Relaxed crystal structures

InTaO (R-3m), relaxed in r2SCAN:
{"group": "R-3m", "cell": {"a": 3.082, "c": 42.61}, "sites": [["In", "6c", 0, 0, 0.0362], ["Ta", "6c", 0, 0, 0.1933], ["O", "6c", 0, 0, 0.4485]]}

InTaO (P4mm), relaxed in r2SCAN:
{"group": "P4mm", "cell": {"a": 4.196, "c": 71.031}, "sites": [["Ta", "2c", 0.5, 0, 0], ["O", "1a", 0, 0, 0.0037], ["Ta", "1b", 0.5, 0.5, 0.0292], ["O", "2c", 0.5, 0, 0.0295], ["Ta", "2c", 0.5, 0, 0.0591], ["O", "1a", 0, 0, 0.0586], ["Ta", "1b", 0.5, 0.5, 0.0887], ["O", "2c", 0.5, 0, 0.0888], ["Ta", "2c", 0.5, 0, 0.1184], ["O", "1a", 0, 0, 0.1184], ["Ta", "1b", 0.5, 0.5, 0.1481], ["O", "2c", 0.5, 0, 0.148], ["Ta", "2c", 0.5, 0, 0.1777], ["O", "1a", 0, 0, 0.1777], ["Ta", "1b", 0.5, 0.5, 0.2074], ["O", "2c", 0.5, 0, 0.2074], ["Ta", "2c", 0.5, 0, 0.237], ["O", "1a", 0, 0, 0.237], ["Ta", "1b", 0.5, 0.5, 0.2666], ["O", "2c", 0.5, 0, 0.2667], ["Ta", "2c", 0.5, 0, 0.2964], ["O", "1a", 0, 0, 0.2962], ["Ta", "1b", 0.5, 0.5, 0.3258], ["O", "2c", 0.5, 0, 0.3261], ["Ta", "2c", 0.5, 0, 0.3558], ["O", "1a", 0, 0, 0.3554], ["Ta", "1b", 0.5, 0.5, 0.3848], ["O", "2c", 0.5, 0, 0.3853], ["Ta", "2c", 0.5, 0, 0.4158], ["O", "1a", 0, 0, 0.4138], ["Ta", "1b", 0.5, 0.5, 0.4437], ["O", "2c", 0.5, 0, 0.4443], ["In", "1a", 0, 0, 0.4776], ["In", "1b", 0.5, 0.5, 0.4915], ["In", "1a", 0, 0, 0.52], ["In", "1b", 0.5, 0.5, 0.537], ["In", "1a", 0, 0, 0.562], ["In", "1b", 0.5, 0.5, 0.5815], ["In", "1a", 0, 0, 0.6053], ["In", "1b", 0.5, 0.5, 0.6255], ["In", "1a", 0, 0, 0.6491], ["In", "1b", 0.5, 0.5, 0.6696], ["In", "1a", 0, 0, 0.693], ["In", "1b", 0.5, 0.5, 0.7135], ["In", "1a", 0, 0, 0.7366], ["In", "1b", 0.5, 0.5, 0.7572], ["In", "1a", 0, 0, 0.7804], ["In", "1b", 0.5, 0.5, 0.8008], ["In", "1a", 0, 0, 0.8249], ["In", "1b", 0.5, 0.5, 0.8441], ["In", "1a", 0, 0, 0.8702], ["In", "1b", 0.5, 0.5, 0.8871], ["In", "1a", 0, 0, 0.9153], ["In", "1b", 0.5, 0.5, 0.9295], ["In", "1a", 0, 0, 0.9602], ["In", "1b", 0.5, 0.5, 0.9704]]}

InTaO (Pmma), relaxed in r2SCAN:
{"group": "Pmma", "cell": {"a": 4.207, "b": 4.195, "c": 70.293}, "sites": [["Ta", "2e", 0.25, 0, 0.0175], ["O", "2e", 0.75, 0, 0.0145], ["O", "2f", 0.25, 0.5, 0.0161], ["Ta", "2e", 0.75, 0, 0.0447], ["Ta", "2f", 0.25, 0.5, 0.0448], ["O", "2f", 0.75, 0.5, 0.0468], ["Ta", "2e", 0.25, 0, 0.076], ["O", "2e", 0.75, 0, 0.0752], ["O", "2f", 0.25, 0.5, 0.0755], ["Ta", "2e", 0.75, 0, 0.1051], ["Ta", "2f", 0.25, 0.5, 0.1052], ["O", "2f", 0.75, 0.5, 0.1055], ["Ta", "2e", 0.25, 0, 0.1356], ["O", "2e", 0.75, 0, 0.1352], ["O", "2f", 0.25, 0.5, 0.1352], ["Ta", "2e", 0.75, 0, 0.1652], ["Ta", "2f", 0.25, 0.5, 0.1652], ["O", "2f", 0.75, 0.5, 0.1658], ["Ta", "2e", 0.25, 0, 0.1955], ["O", "2e", 0.75, 0, 0.1951], ["O", "2f", 0.25, 0.5, 0.1951], ["Ta", "2e", 0.75, 0, 0.2249], ["Ta", "2f", 0.25, 0.5, 0.2249], ["O", "2f", 0.75, 0.5, 0.2209], ["In", "2e", 0.25, 0, 0.2549], ["In", "2f", 0.75, 0.5, 0.264], ["In", "2e", 0.25, 0, 0.2965], ["In", "2f", 0.75, 0.5, 0.3083], ["In", "2e", 0.25, 0, 0.34], ["In", "2f", 0.75, 0.5, 0.353], ["In", "2e", 0.25, 0, 0.3838], ["In", "2f", 0.75, 0.5, 0.3977], ["In", "2e", 0.25, 0, 0.4272], ["In", "2f", 0.75, 0.5, 0.442], ["In", "2e", 0.25, 0, 0.4716], ["In", "2f", 0.75, 0.5, 0.4849]]}

InTaO (P4/nmm), relaxed in r2SCAN:
{"group": "P4/nmm", "origin": 2, "cell": {"a": 3.629, "c": 7.075}, "sites": [["O", "2a", 0.75, 0.25, 0], ["Ta", "2c", 0.25, 0.25, 0.1592], ["In", "2c", 0.25, 0.25, 0.606]]}

InTaO (P1), relaxed in r2SCAN:
{"group": "P1", "cell": {"a": 4.205, "b": 4.206, "c": 70.39, "alpha": 91.44, "beta": 91.23, "gamma": 90.05}, "sites": [["Ta", "1a", 0.5, 0, 0], ["Ta", "1a", -0.0007, 0.5006, 0], ["O", "1a", 0.002, 0.0031, 0.0044], ["Ta", "1a", 0.5112, 0.5139, 0.0296], ["O", "1a", 0.511, 0.014, 0.0298], ["O", "1a", 0.0113, 0.5137, 0.0298], ["Ta", "1a", 0.5219, 0.0262, 0.0596], ["Ta", "1a", 0.0217, 0.5262, 0.0596], ["O", "1a", 0.0218, 0.0261, 0.0593], ["Ta", "1a", 0.5327, 0.5389, 0.0895], ["O", "1a", 0.5328, 0.0389, 0.0895], ["O", "1a", 0.0327, 0.5389, 0.0895], ["Ta", "1a", 0.5433, 0.0516, 0.1194], ["Ta", "1a", 0.0436, 0.5515, 0.1194], ["O", "1a", 0.0434, 0.0516, 0.1195], ["Ta", "1a", 0.5542, 0.5642, 0.1494], ["O", "1a", 0.5543, 0.0642, 0.1494], ["O", "1a", 0.0542, 0.5642, 0.1494], ["Ta", "1a", 0.5651, 0.0768, 0.1793], ["Ta", "1a", 0.0651, 0.5769, 0.1793], ["O", "1a", 0.0651, 0.0769, 0.1793], ["Ta", "1a", 0.5759, 0.5895, 0.2092], ["O", "1a", 0.5759, 0.0895, 0.2092], ["O", "1a", 0.0759, 0.5895, 0.2092], ["Ta", "1a", 0.5868, 0.1021, 0.2392], ["Ta", "1a", 0.0866, 0.6021, 0.2392], ["O", "1a", 0.0867, 0.1021, 0.2391], ["Ta", "1a", 0.5974, 0.6147, 0.269], ["O", "1a", 0.5975, 0.1147, 0.2691], ["O", "1a", 0.0975, 0.6148, 0.2691], ["Ta", "1a", 0.6082, 0.1274, 0.2991], ["Ta", "1a", 0.1084, 0.6274, 0.299], ["O", "1a", 0.1081, 0.1273, 0.2989], ["Ta", "1a", 0.619, 0.6399, 0.3288], ["O", "1a", 0.6191, 0.14, 0.329], ["O", "1a", 0.119, 0.64, 0.329], ["Ta", "1a", 0.6299, 0.1527, 0.359], ["Ta", "1a", 0.1299, 0.6527, 0.359], ["O", "1a", 0.1297, 0.1525, 0.3585], ["Ta", "1a", 0.6405, 0.665, 0.3882], ["O", "1a", 0.6406, 0.1653, 0.3888], ["O", "1a", 0.1406, 0.6652, 0.3888], ["Ta", "1a", 0.6518, 0.1781, 0.4196], ["Ta", "1a", 0.1516, 0.6782, 0.4196], ["O", "1a", 0.151, 0.1773, 0.4173], ["Ta", "1a", 0.6618, 0.6903, 0.4476], ["O", "1a", 0.662, 0.1903, 0.4483], ["O", "1a", 0.1622, 0.6901, 0.4483], ["In", "1a", 0.1816, 0.2019, 0.5038], ["In", "1a", 0.6776, 0.6985, 0.4896], ["In", "1a", 0.2027, 0.3106, 0.5471], ["In", "1a", 0.7002, 0.7829, 0.5318], ["In", "1a", 0.6996, -0.0137, 0.5742], ["In", "1a", 1.1976, 0.5218, 0.5887], ["In", "1a", 0.6583, 0.2178, 0.6174], ["In", "1a", 1.1355, 0.7348, 0.6317], ["In", "1a", 0.4452, 0.2412, 0.6608], ["In", "1a", 0.9306, 0.7356, 0.6745], ["In", "1a", 0.4147, -0.0139, 0.704], ["In", "1a", 0.914, 0.4673, 0.7167], ["In", "1a", 0.4002, -0.2079, 0.7463], ["In", "1a", 0.8933, 0.2979, 0.7602], ["In", "1a", 0.3707, -0.0191, 0.7897], ["In", "1a", 0.8673, 0.5109, 0.8024], ["In", "1a", 0.3455, 0.271, 0.8322], ["In", "1a", 0.8294, 0.7849, 0.8452], ["In", "1a", 0.1264, 0.3087, 0.8749], ["In", "1a", 0.6055, 0.8117, 0.8879], ["In", "1a", 0.0671, 0.0628, 0.9187], ["In", "1a", 0.5643, 0.5507, 0.9288], ["In", "1a", -0.0174, -0.0216, 0.9618], ["In", "1a", 0.487, 0.4853, 0.97]]}

InTaO (P21/m), relaxed in r2SCAN:
{"group": "P2_1/m", "cell": {"a": 4.201, "b": 4.196, "c": 71.679, "beta": 91.54}, "sites": [["In", "2e", 0.0246, 0.25, 0.4442], ["In", "2e", 0.0681, 0.25, 0.656], ["In", "2e", 0.2069, 0.25, 0.4019], ["In", "2e", 0.2638, 0.25, 0.6136], ["In", "2e", 0.4019, 0.25, 0.3595], ["In", "2e", 0.4472, 0.25, 0.571], ["In", "2e", 0.5724, 0.25, 0.3182], ["In", "2e", 0.6319, 0.25, 0.2755], ["In", "2e", 0.6427, 0.25, 0.5287], ["In", "2e", 0.8293, 0.25, 0.4866], ["In", "2e", 0.8751, 0.25, 0.7392], ["In", "2e", 0.9124, 0.25, 0.6978], ["Ta", "2e", 0.0064, 0.25, 0.0139], ["Ta", "2e", 0.0335, 0.25, 0.0735], ["Ta", "2e", 0.0606, 0.25, 0.1325], ["Ta", "2e", 0.0879, 0.25, 0.192], ["Ta", "2e", 0.4121, 0.25, 0.808], ["Ta", "2e", 0.4394, 0.25, 0.8675], ["Ta", "2e", 0.4664, 0.25, 0.9265], ["Ta", "2e", 0.4932, 0.25, 0.985], ["Ta", "2e", 0.8995, 0.25, 0.7804], ["Ta", "2e", 0.9262, 0.25, 0.8388], ["Ta", "2e", 0.953, 0.25, 0.8971], ["Ta", "2e", 0.9798, 0.25, 0.9558], ["O", "2e", 0.0202, 0.25, 0.0442], ["O", "2e", 0.047, 0.25, 0.103], ["O", "2e", 0.0739, 0.25, 0.1617], ["O", "2e", 0.1008, 0.25, 0.2202], ["O", "2e", 0.3993, 0.25, 0.7798], ["O", "2e", 0.426, 0.25, 0.8383], ["O", "2e", 0.4529, 0.25, 0.897], ["O", "2e", 0.4797, 0.25, 0.9556], ["O", "2e", 0.508, 0.25, 0.0174], ["O", "2e", 0.5335, 0.25, 0.0734], ["O", "2e", 0.5604, 0.25, 0.132], ["O", "2e", 0.5868, 0.25, 0.1897]]}

InTaO (Cm), relaxed in r2SCAN:
{"group": "Im", "cell": {"a": 4.204, "b": 4.202, "c": 141.261, "beta": 89.98}, "sites": [["Ta", "2a", 0.5, 0, 0], ["Ta", "2a", 0.5005, 0, 0.5], ["O", "2a", -0.0004, 0, 0.002], ["Ta", "2a", -0.0006, 0, 0.5147], ["O", "2a", 0.4995, 0, 0.0148], ["O", "2a", 0.4993, 0, 0.5148], ["Ta", "2a", 0.4993, 0, 0.0297], ["Ta", "2a", 0.4996, 0, 0.5297], ["O", "2a", -0.0007, 0, 0.0295], ["Ta", "2a", -0.0007, 0, 0.5445], ["O", "2a", 0.4994, 0, 0.0446], ["O", "2a", 0.4993, 0, 0.5446], ["Ta", "2a", 0.4993, 0, 0.0595], ["Ta", "2a", 0.4994, 0, 0.5595], ["O", "2a", -0.0007, 0, 0.0595], ["Ta", "2a", -0.0008, 0, 0.5744], ["O", "2a", 0.4993, 0, 0.0744], ["O", "2a", 0.4992, 0, 0.5744], ["Ta", "2a", 0.4992, 0, 0.0893], ["Ta", "2a", 0.4993, 0, 0.5893], ["O", "2a", -0.0008, 0, 0.0893], ["Ta", "2a", -0.0009, 0, 0.6042], ["O", "2a", 0.4992, 0, 0.1042], ["O", "2a", 0.4991, 0, 0.6042], ["Ta", "2a", 0.499, 0, 0.1191], ["Ta", "2a", 0.499, 0, 0.6191], ["O", "2a", -0.001, 0, 0.1191], ["Ta", "2a", -0.0011, 0, 0.6339], ["O", "2a", 0.4989, 0, 0.134], ["O", "2a", 0.4989, 0, 0.634], ["Ta", "2a", 0.4988, 0, 0.1489], ["Ta", "2a", 0.4986, 0, 0.6489], ["O", "2a", -0.0012, 0, 0.1488], ["Ta", "2a", -0.0014, 0, 0.6637], ["O", "2a", 0.4986, 0, 0.1638], ["O", "2a", 0.4986, 0, 0.6638], ["Ta", "2a", 0.4984, 0, 0.1788], ["Ta", "2a", 0.4985, 0, 0.6788], ["O", "2a", -0.0016, 0, 0.1785], ["Ta", "2a", -0.0017, 0, 0.6933], ["O", "2a", 0.4984, 0, 0.1936], ["O", "2a", 0.4983, 0, 0.6936], ["Ta", "2a", 0.4982, 0, 0.2089], ["Ta", "2a", 0.4983, 0, 0.7089], ["O", "2a", -0.0018, 0, 0.2078], ["Ta", "2a", -0.0019, 0, 0.7229], ["O", "2a", 0.498, 0, 0.2232], ["O", "2a", 0.498, 0, 0.7232], ["In", "2a", -0.009, 0, 0.7438], ["In", "2a", -0.0087, 0, 0.2512], ["In", "2a", 0.0412, 0, 0.7648], ["In", "2a", 0.0642, 0, 0.2729], ["In", "2a", 0.2039, 0, 0.7859], ["In", "2a", 0.2417, 0, 0.2939], ["In", "2a", 0.4102, 0, 0.8075], ["In", "2a", 0.4486, 0, 0.3154], ["In", "2a", 0.6066, 0, 0.8291], ["In", "2a", 0.6466, 0, 0.3369], ["In", "2a", 0.8223, 0, 0.8505], ["In", "2a", 0.8619, 0, 0.3584], ["In", "2a", 0.0296, 0, 0.872], ["In", "2a", 0.0669, 0, 0.3797], ["In", "2a", 0.2388, 0, 0.8934], ["In", "2a", 0.2747, 0, 0.401], ["In", "2a", 0.4531, 0, 0.915], ["In", "2a", 0.4866, 0, 0.4224], ["In", "2a", 0.6885, 0, 0.9367], ["In", "2a", 0.7163, 0, 0.4439], ["In", "2a", 0.9256, 0, 0.9585], ["In", "2a", 0.947, 0, 0.4646], ["In", "2a", 0.006, 0, 0.9806], ["In", "2a", 0.0025, 0, 0.4851]]}

TaO (R-3m), relaxed in r2SCAN:
{"group": "R-3m", "cell": {"a": 3.069, "c": 20.933}, "sites": [["Ta", "6c", 0, 0, 0.2213], ["O", "6c", 0, 0, 0.3954]]}

InTaO (C2/m), relaxed in r2SCAN:
{"group": "C2/m", "cell": {"a": 11.501, "b": 3.09, "c": 11.561, "beta": 96.73}, "sites": [["In", "4i", 0.0943, 0, 0.4002], ["In", "4i", 0.1712, 0, 0.6557], ["Ta", "4i", 0.1206, 0, 0.0347], ["Ta", "4i", 0.4711, 0, 0.1837], ["O", "4i", 0.3211, 0, 0.0675], ["O", "4i", 0.3586, 0, 0.8522]]}
